Relaxed surfaces of VAlO3 (R-3)

Miller indices refer to the conventional cell with roughly a = 4.9 Å, c = 13.5 Å. A slab's termination, or an adsorbate's site, needn't be the most stable one. Unless it was free, the lattice is the bulk crystal's, which may come from another functional.

A (01-12) slab (6 Al, 18 O and 6 V atoms), relaxed in r2SCAN:
30
Lattice="4.8784 0 0 0 5.3161 0 0 0 24.0303" pbc="T T F"
O 0.62 3.378 7.365
O 1.482 0.821 7.457
V 2.156 4.352 7.763
Al 4.871 1.709 7.907
O 3.844 0.239 8.319
O 3.288 2.736 8.348
Al 2.36 1.315 9.124
V 4.79 4.03 9.095
O 0.723 2.145 9.569
O 1.695 4.864 9.621
O 3.116 1.249 10.833
O 4.079 3.983 10.962
Al 2.439 4.794 11.3
V 4.867 2.108 11.38
O 0.919 0.546 12.025
O 1.52 3.371 12.005
V 2.45 1.809 12.65
Al 0.001 4.439 12.73
O 3.239 5.25 13.068
O 4.201 2.668 13.196
O 0.744 4.369 14.408
O 1.716 1.772 14.461
Al 0.079 2.602 14.905
V 2.527 5.203 14.935
O 4.03 1.181 15.682
O 3.473 3.678 15.711
Al 2.446 2.208 16.123
V 0.283 4.881 16.266
O 0.957 3.096 16.573
O 1.819 0.539 16.664

A (0001) slab (6 Al, 18 O and 6 V atoms), relaxed in r2SCAN:
30
Lattice="4.8784 0 0 -2.4392 4.2248 0 0 0 27.6027" pbc="T T F"
V 0 0 7.686
O 1.746 0.032 8.238
O 3.978 1.496 8.238
O 1.594 2.697 8.238
Al 0 2.817 9.11
Al 2.439 1.408 9.339
O 0.802 1.496 10.366
O -1.545 2.782 10.366
O 0.742 4.172 10.366
V 0 0 11.332
V 0 2.817 11.75
O 1.482 0.071 12.724
O 4.076 1.248 12.724
O 1.76 2.906 12.724
Al 2.439 1.408 13.574
Al 0 0 14.027
O 3.241 0.161 14.877
O 0.958 1.337 14.877
O 3.119 2.727 14.877
V 0 2.817 15.851
V 2.439 1.408 16.27
O -0.742 1.462 17.235
O 1.545 2.851 17.235
O -0.802 4.137 17.235
Al 0 0 18.262
Al 0 2.817 18.492
O 0.693 1.377 19.364
O -1.594 2.936 19.364
O 0.901 4.137 19.364
V 2.439 1.408 19.916

A (10-14) slab (8 Al, 24 O and 8 V atoms, net moment 0.3 μB), relaxed in r2SCAN:
40
Lattice="4.8784 0 0 0 7.2152 0 0 0 25.2791" pbc="T T F"
O 1.5 6.256 7.421
O 0.693 3.535 8.146
O 4.138 0.3 8.181
V 0.072 5.487 8.305
Al 0.039 1.841 8.632
V 2.47 6.85 8.784
O 1.703 1.487 9.097
Al 2.244 3.334 9.104
O 3.14 4.912 9.081
O 3.819 2.473 9.869
O 0.973 6.051 10.027
O 1.705 3.518 10.83
O 3.234 6.982 10.805
Al 2.426 5.24 11.027
V 2.453 1.534 11.083
Al 4.877 6.557 11.539
V 4.824 2.985 11.639
O 0.68 1.04 11.84
O 4.057 4.802 11.753
O 1.472 5.738 12.532
O 3.374 2.084 12.761
O 0.814 3.055 13.526
O 4.18 6.765 13.465
V 0.054 4.827 13.62
Al 4.859 1.265 13.723
V 2.41 6.323 14.22
Al 2.443 2.598 14.269
O 3.195 4.331 14.438
O 1.623 0.857 14.474
O 3.907 1.779 15.244
O 1.062 5.359 15.383
O 1.756 2.933 16.172
Al 2.659 4.503 16.176
O 3.175 6.34 16.198
V 2.412 0.987 16.492
Al 4.85 5.99 16.642
V 4.812 2.331 16.979
O 0.744 0.312 17.095
O 4.211 4.299 17.125
O 3.39 1.603 17.866

A (10-14) slab (8 Al, 24 O and 8 V atoms), relaxed in r2SCAN:
40
Lattice="4.8784 0 0 0 7.2152 0 0 0 25.2791" pbc="T T F"
O 1.608 6.319 7.34
O 4.11 0.307 8.149
O 0.691 3.471 8.13
V 4.858 5.526 8.318
Al 0.027 1.82 8.628
V 2.411 6.792 8.7
O 1.697 1.415 9.113
Al 2.205 3.299 9.107
O 3.063 4.903 9.125
O 3.806 2.467 9.879
O 0.967 6.067 10.02
O 1.674 3.487 10.841
O 3.25 6.97 10.807
Al 2.42 5.235 11.003
V 2.466 1.499 11.077
Al 0.008 6.569 11.54
V 4.81 2.993 11.648
O 0.685 1.061 11.837
O 4.055 4.773 11.751
O 1.475 5.737 12.512
O 3.401 2.095 12.767
O 4.192 6.769 13.443
O 0.822 3.063 13.528
V 0.068 4.839 13.628
Al 4.869 1.263 13.736
V 2.411 6.336 14.203
Al 2.458 2.598 14.276
O 3.207 4.348 14.436
O 1.626 0.865 14.472
O 3.912 1.767 15.257
O 1.073 5.366 15.397
O 1.817 2.932 16.153
Al 2.676 4.536 16.172
O 3.181 6.419 16.168
V 2.468 1.043 16.579
Al 4.852 6.013 16.65
V 0.021 2.307 16.959
O 0.77 0.31 17.13
O 4.19 4.363 17.147
O 3.271 1.516 17.939

A (2-1-13) slab (10 Al, 30 O and 10 V atoms), relaxed in r2SCAN:
50
Lattice="5.3161 0 0 2.2384 8.1477 0 0 0 25.0568" pbc="T T F"
V 4.541 5.86 7.644
O 6.259 5.386 7.919
O 4.945 0.204 8.059
O 5.647 2.658 8.143
Al 1.26 1.052 8.296
O 2.694 2.186 8.251
O 4.415 7.598 8.268
O 3.405 4.728 8.444
Al 1.737 3.779 8.459
V 6.312 7.085 9.097
V 4.271 1.786 9.213
O 0.947 1.074 10.125
O 1.79 4.019 10.245
Al 3.578 4.834 10.322
O 2.548 6.508 10.291
O 5.006 6.025 10.43
O 3.521 0.326 10.501
Al 3.975 7.633 10.589
O 4.369 3.231 10.689
V 0.908 2.613 11.341
V 6.598 5.519 11.542
O 3.164 4.907 12.24
Al 3.613 0.486 12.402
O 2.532 2.129 12.411
O 4.067 7.789 12.388
O 5.023 1.637 12.646
Al 3.943 3.28 12.655
O 5.727 4.125 12.669
O 6.63 7.006 12.816
V 3.196 6.393 13.515
V 1.331 1.153 13.715
O 3.187 0.534 14.367
Al 5.819 4.28 14.468
O 4.035 3.439 14.556
O 4.788 5.887 14.626
Al 6.216 7.079 14.734
O 1.93 5.405 14.766
O 2.689 7.894 14.811
O 1.293 2.692 14.932
V 3.285 1.979 15.844
V 3.483 4.827 15.96
O 6.389 7.185 16.612
Al 2.74 8.134 16.597
O 4.862 1.58 16.805
Al 0.98 2.713 16.761
O 5.379 4.315 16.787
O 1.909 1.106 16.914
O 2.611 3.561 16.998
O 3.534 6.527 17.138
V 5.253 6.053 17.411
